Relaxed structures from a DFT study of C on Ga's site at the intrinsic stacking fault on (111) in GaSb (F-43m)

They can include metastable forms and reference structures, such as a clean host or a free molecule. Learned potentials proposed many of the starting structures, and made any amorphous part.

A guest at one site (CGa95Sb96, charge +1), relaxed in r2SCAN:
192
Lattice="13.009 -7.5107 0 0 15.0215 0 0 0 28.3559" pbc="T T T"
Ga 10.919 -3.81 0.009
Ga 4.249 -0.039 0.009
Ga 2.091 3.7 0.009
Ga 10.851 3.852 0.01
Ga 8.761 7.471 0.01
Ga 2.159 11.362 0.009
Sb 13.008 -7.511 2.303
Sb 6.508 -3.758 2.64
Sb 10.834 -3.745 2.647
Sb 4.348 0.001 2.647
Sb 8.672 0 2.638
Sb 10.835 3.744 2.647
Sb 2.175 3.766 2.647
Sb 6.5 3.753 2.64
Sb -0.001 7.516 2.64
Sb 4.335 7.511 2.638
Sb 8.659 7.512 2.647
Sb 2.173 11.256 2.647
Ga 2.149 -1.24 3.424
Ga 0 2.482 3.424
Ga 10.858 6.27 3.424
Ga 8.672 -5.006 3.532
Ga 6.515 -1.259 3.53
Ga 10.841 -1.238 3.53
Ga 4.337 2.505 3.532
Ga 8.661 2.498 3.53
Ga 2.167 6.272 3.53
Ga 6.493 6.252 3.53
Ga 0 10.014 3.532
Ga 4.348 10.009 3.53
Sb 2.13 -1.23 6.106
Sb 0 2.461 6.106
Sb 10.878 6.281 6.106
Sb 8.673 -5.007 6.181
Sb 10.839 -1.254 6.178
Sb 6.503 -1.249 6.178
Sb 4.336 2.504 6.181
Sb 8.676 2.503 6.178
Sb 2.17 6.257 6.178
Sb 6.505 6.262 6.178
Sb 0 10.015 6.181
Sb 4.333 10.014 6.178
Ga 10.845 -6.261 7.048
Ga 4.31 -2.488 7.018
Ga 2.164 1.25 7.048
Ga 0 4.977 7.018
Ga 8.699 5.023 7.018
Ga 0 12.524 7.048
Ga 8.67 -2.504 7.065
Ga 6.505 1.255 7.066
Ga 10.843 1.25 7.065
Ga 4.339 5.007 7.066
Ga 2.166 8.761 7.065
Ga 6.504 8.766 7.065
Sb 10.845 -6.261 9.704
Sb 4.321 -2.495 9.683
Sb 8.671 -2.503 9.715
Sb 2.164 1.25 9.704
Sb 6.505 1.252 9.716
Sb 10.841 1.251 9.716
Sb 0 4.99 9.683
Sb 4.337 5.008 9.716
Sb 8.688 5.016 9.683
Sb 2.167 8.762 9.716
Sb 6.504 8.763 9.716
Sb 0 12.523 9.704
Ga 10.843 -3.758 10.597
Ga 6.492 -3.748 10.586
Ga 0 0 10.602
Ga 4.333 0 10.597
Ga 8.673 0 10.604
Ga 2.166 3.753 10.597
Ga 6.517 3.763 10.586
Ga 10.843 3.759 10.597
Ga 0 7.497 10.586
Ga 4.336 7.511 10.604
Ga 8.676 7.511 10.597
Ga 2.166 11.27 10.597
Sb 6.498 -3.752 13.262
Sb 10.843 -3.755 13.27
Sb -0.001 0 13.273
Sb 4.335 -0.002 13.27
Sb 8.672 0 13.273
Sb 2.165 3.756 13.27
Sb 6.51 3.759 13.261
Sb 10.839 3.758 13.27
Sb -0.001 7.504 13.262
Sb 4.336 7.511 13.273
Sb 8.673 7.509 13.27
Sb 2.169 11.268 13.27
Ga 10.839 -6.259 14.162
Ga 4.336 -2.505 14.173
Ga 8.669 -2.507 14.158
Ga 13.007 -2.503 14.173
Ga 2.168 1.252 14.163
Ga 6.502 1.255 14.158
Ga 10.843 1.251 14.158
Ga 4.337 5.004 14.158
Ga 8.67 5.006 14.173
Ga 13.008 5.006 14.162
Ga 2.163 8.761 14.158
Ga 6.504 8.766 14.158
Sb 10.84 -6.257 16.834
Sb 4.343 -2.506 16.849
Sb 8.673 -2.504 16.831
Sb 2.17 1.253 16.834
Sb 6.505 1.254 16.831
Sb 10.843 1.253 16.831
Sb 0.001 5.015 16.849
Sb 4.338 5.007 16.831
Sb 8.667 5.004 16.849
Sb 2.168 8.763 16.831
Sb 6.506 8.764 16.831
Sb 0.001 12.517 16.834
Ga 6.516 -3.76 17.738
Ga 10.839 -3.753 17.723
Ga 0.001 0.001 17.715
Ga 4.339 0.003 17.723
Ga 8.674 0.001 17.717
Ga 2.172 3.757 17.723
Ga 6.495 3.75 17.738
Ga 10.842 3.754 17.723
Ga 0.001 7.524 17.738
Ga 4.338 7.512 17.717
Ga 8.672 7.514 17.723
Ga 2.169 11.265 17.723
Sb 6.527 -3.768 20.403
Sb 10.84 -3.749 20.382
Sb 0 0.001 20.37
Sb 4.341 -0.001 20.381
Sb 8.673 0 20.374
Sb 6.482 3.743 20.403
Sb 2.169 3.761 20.381
Sb 10.836 3.753 20.381
Sb 0 7.537 20.403
Sb 4.336 7.511 20.374
Sb 8.667 7.509 20.381
Sb 2.172 11.263 20.382
Ga 2.17 -1.252 21.241
Ga 0 2.506 21.241
Ga 10.839 6.259 21.242
Ga 8.702 -5.023 21.305
Ga 6.511 -1.257 21.262
Ga 10.843 -1.242 21.262
Ga 4.308 2.488 21.305
Ga 8.664 2.502 21.262
Ga 2.166 6.269 21.262
Ga 6.498 6.254 21.262
Ga 0 10.048 21.305
Ga 4.345 10.013 21.262
Sb 2.179 -1.257 23.902
Sb 6.515 -1.259 23.921
Sb 10.843 -1.238 23.921
Sb 0 2.516 23.902
Sb 8.661 2.499 23.921
Sb 2.167 6.273 23.921
Sb 6.494 6.252 23.921
Sb 10.831 6.254 23.902
Sb 4.348 10.01 23.921
Sb 8.72 -5.033 23.986
Sb 4.29 2.478 23.986
Sb 0 10.069 23.986
Ga 4.346 -2.508 24.795
Ga 8.688 -2.509 24.81
Ga 6.492 1.243 24.81
Ga 10.84 1.268 24.81
Ga 0.001 5.018 24.794
Ga 4.322 5.002 24.81
Ga 8.664 5.003 24.795
Ga 2.17 8.779 24.81
Ga 6.518 8.755 24.81
Ga 10.92 -6.304 24.852
Ga 2.09 1.208 24.853
Ga 0.001 12.61 24.852
Sb 4.361 -2.518 27.449
Sb 0 5.036 27.449
Sb 8.647 4.993 27.449
Sb 8.724 -2.546 27.461
Sb 6.441 1.23 27.461
Sb 10.853 1.319 27.461
Sb 4.285 4.964 27.461
Sb 6.569 8.74 27.461
Sb 2.156 8.829 27.461
Sb 11.114 -6.416 27.566
Sb 1.896 1.095 27.566
Sb 0 12.834 27.566
Ga 6.533 -3.771 28.346
C 0.001 0.001 28.341
Ga 8.673 0.001 28.344
Ga 6.476 3.74 28.346
Ga 0.001 7.544 28.346
Ga 4.338 7.512 28.344
